Relaxed structures from a DFT study of these cases:
- an O vacancy with added 2 H near the interface of amorphous Al2O3 on amorphous InGaZnO4
- an O vacancy near the interface of amorphous Al2O3 on amorphous InGaZnO4

They can include metastable forms and reference structures, such as a clean host or a free molecule. Learned potentials proposed many of the starting structures, and made any amorphous part.

A periodic cell (Al52Ga20H2In20O157Zn20, charge +2), relaxed in HSE06:
271
Lattice="11 0 0 0 11 0 0 0 25.6374" pbc="T T T"
O 7.573 9.459 0.226
O 0.255 9.905 0.237
Ga 8.309 3.729 0.293
In 2.596 3.949 0.49
Zn 6.909 0.22 0.637
O 5.706 7.193 0.642
Zn 3.537 0.544 0.665
Ga 5.703 5.311 1.035
In 3.59 7.513 1.041
In 9.405 9.067 1.029
O 9.014 5.289 1.08
In 10.968 6.129 1.129
O 1.401 7.708 1.119
O 5.845 3.216 1.17
O 3.854 5.384 1.321
O 3.065 2.204 1.648
O 9.075 2.652 1.614
Zn 10.981 2.887 1.6
O 3.338 9.83 1.61
O 0.404 0.96 1.731
Zn 1.462 9.645 1.806
O 0.933 4.456 2.182
O 5.832 0.27 2.344
Ga 5.804 2.093 2.549
O 9.65 7.525 2.504
O 8.809 10.548 2.496
O 6.411 5.561 2.831
Zn 8.478 5.775 2.914
O 4.319 7.703 3.04
Ga 10.369 0.296 3.069
Ga 2.832 2.011 3.433
Zn 8.84 2.846 3.503
O 0.409 9.729 3.474
In 4.27 9.884 3.475
O 1.055 6.704 3.693
O 7.146 2.062 3.827
O 4.595 2.672 3.87
Zn 4.981 4.671 3.866
Ga 1.35 4.872 3.946
Ga 10.75 7.981 3.912
In 7.369 10.891 4.093
O 2.932 0.378 4.219
Zn 2.882 7.108 4.163
In 6.059 7.32 4.203
O 9.377 4.513 4.261
O 1.673 3.021 4.409
O 6.024 9.366 4.426
O 10.131 1.449 4.492
O 3.234 5.189 4.56
O 7.921 6.876 4.981
Zn 1.587 10.169 5.01
O 2.934 8.807 5.053
Ga 5.726 2.408 5.434
O 6.222 4.2 5.454
Zn 0.095 3.013 5.637
O 8.689 10.107 5.551
O 10.633 8.164 5.706
O 6.495 0.85 5.893
O 0.874 4.949 5.884
In 8.353 5.009 5.951
O 5.095 6.85 6.062
In 2.776 4.065 6.334
In 9.787 0.567 6.472
In 8.659 8.224 6.515
O 4.164 2.445 6.614
Zn 0.32 6.607 6.673
O 0.86 10.779 6.732
In 3.861 8.293 6.82
Zn 2.726 0.965 6.998
O 9.711 2.668 7.014
Zn 5.686 5.293 7.038
O 1.515 2.605 7.212
O 4.093 10.395 7.175
O 9.451 6.32 7.327
O 1.742 7.73 7.599
In 6.462 10.782 7.587
O 7.391 4.566 7.791
O 7.074 8.763 7.788
Ga 0.87 9.354 7.929
O 4.088 4.645 8.04
O 8.459 0.479 8.127
Ga 4.438 2.639 8.532
In 8.088 2.63 8.514
O 10.186 9.143 8.644
O 6.125 1.944 8.65
In 0.234 3.055 8.793
O 4.177 8.257 8.909
O 3.321 1.157 9.047
Zn 8.631 5.569 8.983
Ga 3.905 10.231 9.03
O 2.048 9.753 9.414
O 0.001 1.127 9.509
O 9.464 3.846 9.613
Zn 2.3 7.595 9.564
In 6.248 8.168 9.613
O 5.698 10.43 9.576
Ga 4.429 5.237 9.812
O 5.984 6.122 10.01
In 9.398 10.962 9.954
Zn 1.684 0.53 10.107
O 1.661 3.959 10.076
Ga 10.014 7.985 10.117
O 8.403 7.104 10.153
O 4.424 3.43 10.316
O 0.523 6.982 10.336
Zn 6.174 1.154 10.519
O 8.108 1.515 10.567
O 3.245 6.301 10.813
Ga 2.85 2.996 11.167
O 9.766 9.424 11.294
In 0.96 5.348 11.531
O 5.464 8.665 11.564
O 2.151 1.419 11.716
In 9.126 2.817 11.818
Zn 7.485 6.217 11.776
Ga 4.353 7.273 11.996
O 5.303 1.135 12.216
H 3.187 9.899 12.21
O 10.866 3.743 12.287
O 8.053 4.516 12.377
Zn 4.955 10.282 12.542
O 2.989 4.053 12.72
O 10.137 1.113 12.807
O 5.746 6.45 12.906
Ga 0.936 1.261 13.105
O 8.21 7.77 13.083
Ga 9.704 8.916 13.079
H 2.493 3.565 13.427
O 3.264 7.542 13.427
O 0.515 8.305 13.378
Ga 2.255 9.199 13.412
Zn 4.513 4.961 13.582
O 0.731 5.612 13.588
Ga 5.974 1.981 13.675
O 7.824 2.18 13.751
Ga 6.555 8.059 13.825
O 5.895 3.76 14.006
O 1.44 10.783 14.04
Al 0.052 4.054 14.101
Al 7.724 4.109 14.066
O 6.143 9.903 14.083
O 1.206 2.674 14.219
Al 0.653 7.002 14.59
O 9.452 9.898 14.583
In 9.265 0.998 14.786
O 9.416 3.936 14.825
O 7.401 5.595 15.097
O 3.073 9.255 15.165
O 5.306 1.373 15.329
O 4.1 5.723 15.376
Al 3.625 7.545 15.389
O 5.686 7.584 15.44
O 10.175 7.201 15.509
Al 6.138 10.813 15.632
O 1.961 6.794 15.698
O 3.092 3.427 15.846
Al 1.91 10.437 15.775
O 0.67 4.292 16.016
Al 5.789 5.736 15.973
Al 9.813 8.93 16.022
Al 1.407 2.551 16.057
Al 2.434 5.074 16.106
Al 8.651 6.445 16.063
O 7.767 0.271 16.189
O 2.229 1.032 16.327
O 10.531 1.921 16.257
Al 4.603 2.72 16.407
O 8.205 8.19 16.414
O 0.407 9.642 16.431
Al 9.777 3.557 16.649
O 5.732 4.084 16.793
O 5.519 9.737 16.867
Al 6.534 8.216 17.027
O 8.063 2.784 17.199
O 8.917 5.125 17.219
O 3.886 7.667 17.332
O 6.633 6.364 17.478
Al 7.872 1.125 17.749
Al 7.274 4.298 17.653
O 2.672 10.163 17.687
O 4.286 1.91 17.925
O 2.476 5.227 17.865
Al 4.143 9.311 17.875
O 1.498 2.591 18.062
Al 2.611 1.069 18.163
Al 0.925 9.569 18.152
Al 2.7 6.874 18.395
O 10.294 3.488 18.478
O 1.343 7.937 18.614
O 6.486 0.539 18.667
O 9.329 0.808 18.708
Al 10.884 1.804 18.748
Al 1.144 4.307 18.678
O 10.175 9.082 18.659
O 6.763 8.492 18.781
O 0.855 0.219 18.863
O 0.098 5.728 18.929
Al 9.442 5.021 19.247
Al 7.207 6.77 19.211
Al 10.669 7.422 19.337
O 7.472 4.693 19.366
O 8.935 6.8 19.385
Al 5.106 1.5 19.48
O 4.535 9.34 19.642
Al 9.459 10.325 19.683
Al 6.369 9.973 19.821
O 3.323 0.879 19.889
O 3.471 6.722 19.971
O 1.895 4.237 20.36
O 5.953 6.371 20.397
O 0.448 1.927 20.491
O 5.963 2.789 20.468
O 7.975 10.221 20.537
Al 0.967 0.197 20.753
Al 6.148 4.602 20.812
Al 4.851 7.759 20.756
O 5.545 0.345 20.893
O 2.047 9.751 20.86
O 9.784 4.668 20.967
Al 3.741 10.46 20.958
Al 2.96 5.469 21.092
O 0.093 7.457 21.053
O 10.421 10.406 21.111
Al 1.321 3.005 21.505
O 6.2 8.787 21.465
O 4.38 4.564 21.668
Al 6.591 1.649 21.817
Al 0.065 5.759 21.84
Al 1.655 8.164 21.791
O 3.613 8.253 22.007
Al 7.59 9.62 22.149
O 8.252 2.333 22.248
O 1.834 6.282 22.173
O 7.183 4.837 22.319
Al 8.861 4.177 22.401
O 2.699 2.441 22.52
O 0.994 0.467 22.556
O 0.474 3.991 22.654
O 3.855 10.923 22.766
Al 4.149 3.35 22.928
Al 10.597 10.238 22.888
O 6.992 0.106 23.02
O 9.056 9.069 22.996
O 5.605 2.369 23.139
O 9.786 5.913 23.108
Al 2.464 0.841 23.32
O 0.762 8.86 23.283
O 5.04 6.463 23.622
Al 4.152 7.927 23.63
Al 6.583 5.76 23.709
Al 5.346 10.842 23.728
Al 9.288 7.45 23.753
Al 8.686 1.701 23.859
O 9.982 0.519 24.191
O 9.316 3.519 24.198
O 7.591 7.159 24.189
O 5.367 9.138 24.245
Al 0.099 3.924 24.332
O 4.072 3.474 24.693
O 2.836 8.062 24.764
O 2.133 0.519 24.975
Al 5.717 2.633 25.022
Al 1.045 8.395 25.007
O 6.704 4.614 25.107
O 5.192 0.804 25.232
O 7.5 1.951 25.179
O 1.017 5.115 25.225
O 10.276 7.651 25.222
Al 6.559 8.215 25.175
O 0.571 2.56 25.334
Al 0.425 0.737 25.49

A periodic cell (Al52Ga20In20O158Zn20), relaxed in r2SCAN:
270
Lattice="11 0 0 0 11 0 0 0 25.6374" pbc="T T T"
O 7.591 9.46 0.231
Ga 8.31 3.725 0.318
O 0.301 9.896 0.257
In 2.584 3.92 0.504
Zn 6.944 0.226 0.683
Zn 3.571 0.506 0.686
O 5.707 7.17 0.671
Ga 5.703 5.279 1.081
O 8.968 5.312 1.08
In 3.578 7.483 1.115
O 1.395 7.694 1.145
In 9.428 9.07 1.065
O 5.869 3.203 1.184
In 10.952 6.117 1.157
O 3.85 5.353 1.336
O 3.089 2.168 1.642
O 9.099 2.646 1.619
O 3.365 9.779 1.606
Zn 0.004 2.869 1.66
O 0.419 0.946 1.759
Zn 1.487 9.615 1.866
O 0.935 4.463 2.187
O 5.837 0.262 2.348
O 9.663 7.506 2.532
O 8.825 10.557 2.498
Ga 5.825 2.088 2.585
O 6.392 5.538 2.87
Zn 8.438 5.792 2.937
Ga 10.4 0.263 3.118
O 4.266 7.67 3.138
Ga 2.852 1.974 3.44
Zn 8.869 2.849 3.524
O 0.435 9.693 3.529
In 4.283 9.849 3.515
O 7.181 2.054 3.842
O 1.095 6.704 3.751
O 4.6 2.639 3.886
Zn 4.968 4.658 3.958
Ga 1.36 4.855 3.979
Ga 10.749 7.945 3.971
O 2.89 0.304 4.155
O 9.34 4.547 4.239
In 7.396 10.895 4.163
O 1.641 2.98 4.34
In 6.014 7.29 4.324
Zn 2.893 7.107 4.407
O 6.052 9.354 4.443
O 10.118 1.426 4.514
O 3.209 5.158 4.612
O 7.91 6.893 5.031
Zn 1.62 10.13 5.112
O 3.01 8.814 5.265
Ga 5.704 2.395 5.516
O 6.149 4.209 5.506
O 8.774 10.054 5.525
Zn 0.144 2.873 5.632
O 10.625 8.075 5.764
O 6.534 0.839 5.949
O 0.83 4.856 5.906
In 8.271 4.978 5.947
O 5.055 6.826 6.177
In 2.768 3.995 6.414
In 9.813 0.498 6.549
O 4.13 2.312 6.592
In 8.655 8.236 6.623
Zn 0.22 6.489 6.691
O 0.828 10.655 6.802
O 9.715 2.624 7.012
In 3.914 8.268 7.099
Zn 2.757 0.878 7.196
O 1.471 2.449 7.171
Zn 5.65 5.344 7.342
O 9.357 6.296 7.415
O 4.151 10.367 7.488
O 7.413 4.382 7.736
O 1.739 7.588 7.665
In 6.301 10.842 7.736
O 7.053 8.865 7.878
O 3.995 4.508 8.056
Ga 0.892 9.239 8.067
O 8.443 0.408 8.187
In 8.076 2.537 8.499
O 6.073 1.871 8.603
Ga 4.398 2.719 8.56
In 0.15 3.213 8.686
O 10.153 9.032 8.687
Zn 8.402 5.525 9.04
O 3.341 1.275 9.15
O 6.022 6.032 9.242
Zn 1.881 6.481 9.249
O 4.325 8.299 9.188
O 1.942 9.963 9.39
Ga 3.818 10.12 9.438
O 1.451 4.541 9.519
O 10.846 1.353 9.66
O 9.322 3.84 9.653
In 6.384 8.08 9.7
Zn 1.617 0.795 9.969
In 9.377 10.964 10.045
O 5.574 10.528 10.077
Ga 9.999 7.897 10.203
Ga 4.759 5.247 10.325
O 8.308 7.087 10.261
O 4.682 3.377 10.398
Zn 6.095 1.394 10.562
O 8.017 1.509 10.633
O 0.41 6.864 10.559
O 3.218 6.298 10.692
O 9.733 9.391 11.332
In 1.3 5.133 11.597
O 2.177 1.435 11.677
Ga 3.556 2.605 11.709
In 9.232 2.866 11.659
Ga 4.166 7.562 11.793
O 3.408 9.415 11.764
O 5.906 8.472 11.915
O 5.474 5.961 11.963
Zn 7.563 6.279 12
Zn 5.094 10.363 12.214
O 5.024 1.446 12.298
O 0.042 3.568 12.256
O 8.194 4.541 12.402
O 3.001 4.109 12.539
O 10.093 1.064 12.75
Ga 0.916 1.281 12.993
Ga 9.811 8.944 13.118
O 8.3 7.772 13.225
Ga 2.306 9.129 13.259
Zn 4.394 5.077 13.411
O 3.328 7.361 13.422
O 0.568 8.273 13.401
O 0.694 5.544 13.623
Ga 6.662 8.459 13.707
Ga 5.926 2.12 13.772
O 7.758 2.185 13.773
O 1.538 10.757 13.858
O 5.901 3.93 14.022
Al 7.801 4.067 14.047
O 6.227 10.247 13.972
Al 0.107 3.953 14.066
O 1.033 2.475 14.346
Al 0.683 6.956 14.591
O 9.52 9.937 14.616
In 9.313 1.068 14.774
O 9.474 3.761 14.826
O 7.526 5.582 15.03
O 3.132 9.237 15.052
O 5.775 7.622 15.186
O 4.161 5.716 15.334
Al 3.678 7.523 15.279
O 5.303 1.463 15.397
O 10.246 7.216 15.571
Al 1.959 10.443 15.592
Al 6.179 10.928 15.619
O 2.011 6.779 15.692
O 3.094 3.408 15.841
Al 5.872 5.666 15.792
Al 1.439 2.504 16.092
O 0.686 4.253 16.078
Al 2.47 5.058 16.07
Al 8.686 6.489 16.05
Al 9.884 8.957 16.062
O 7.812 0.316 16.187
O 2.282 0.978 16.31
O 8.243 8.236 16.379
O 0.518 9.654 16.363
O 10.558 1.856 16.475
Al 4.6 2.77 16.452
Al 9.851 3.56 16.663
O 5.771 4.095 16.773
O 5.557 9.744 16.756
Al 6.552 8.216 16.905
O 8.097 2.792 17.23
O 8.959 5.13 17.185
O 6.677 6.386 17.341
O 3.985 7.666 17.274
Al 7.311 4.309 17.616
O 2.777 10.158 17.727
Al 7.905 1.131 17.758
O 2.538 5.216 17.843
Al 4.237 9.303 17.846
O 4.309 1.939 17.956
O 1.563 2.57 18.058
Al 1.034 9.575 18.075
Al 2.655 1.033 18.156
Al 2.773 6.876 18.33
O 10.339 3.502 18.497
O 10.221 9.085 18.547
O 6.496 0.519 18.644
Al 10.9 1.775 18.63
Al 1.177 4.299 18.635
O 1.403 7.935 18.557
O 9.335 0.792 18.739
O 6.754 8.497 18.695
O 0.893 0.197 18.827
O 0.138 5.738 18.889
Al 7.222 6.783 19.129
Al 9.478 5.039 19.212
O 7.49 4.731 19.323
O 8.961 6.829 19.32
Al 10.721 7.431 19.27
Al 5.137 1.504 19.488
O 4.578 9.334 19.641
Al 9.502 10.285 19.649
Al 6.403 9.958 19.792
O 3.352 0.881 19.908
O 3.485 6.73 19.948
O 1.898 4.232 20.342
O 5.976 6.381 20.341
O 0.461 1.907 20.443
O 6.015 2.793 20.461
O 8.015 10.155 20.508
Al 0.994 0.192 20.717
Al 6.18 4.617 20.786
Al 4.868 7.752 20.751
O 5.593 0.342 20.886
O 9.788 4.701 20.943
O 2.084 9.744 20.853
O 0.126 7.47 21.003
Al 3.774 10.458 20.953
Al 2.97 5.463 21.058
O 10.463 10.361 21.083
Al 1.315 2.988 21.476
O 6.224 8.763 21.466
O 4.399 4.563 21.636
Al 6.619 1.649 21.828
Al 0.072 5.775 21.814
Al 1.683 8.162 21.778
O 3.634 8.228 22.019
Al 7.613 9.603 22.139
O 1.843 6.267 22.157
O 8.287 2.325 22.257
O 7.211 4.844 22.303
Al 8.896 4.181 22.395
O 1.02 0.463 22.534
O 2.71 2.45 22.506
O 0.448 3.959 22.64
O 3.886 10.92 22.765
Al 4.162 3.363 22.922
Al 10.63 10.231 22.874
O 7.006 0.087 23.015
O 9.08 9.063 22.995
O 5.629 2.391 23.133
O 9.802 5.93 23.093
Al 2.488 0.845 23.314
O 0.79 8.849 23.284
O 5.044 6.419 23.611
Al 6.598 5.74 23.715
Al 4.159 7.887 23.651
Al 5.367 10.809 23.747
Al 9.292 7.449 23.772
Al 8.725 1.705 23.879
O 10.021 0.514 24.195
O 9.332 3.525 24.212
O 7.595 7.146 24.209
Al 0.119 3.912 24.337
O 5.376 9.104 24.26
O 4.074 3.462 24.692
O 2.845 8.021 24.786
O 2.166 0.516 24.974
Al 5.73 2.632 25.028
Al 1.064 8.38 25.025
O 6.701 4.583 25.099
O 5.213 0.794 25.231
O 7.521 1.935 25.187
O 1.012 5.13 25.216
O 10.283 7.652 25.234
Al 6.569 8.201 25.217
O 0.602 2.558 25.36
Al 0.463 0.725 25.521
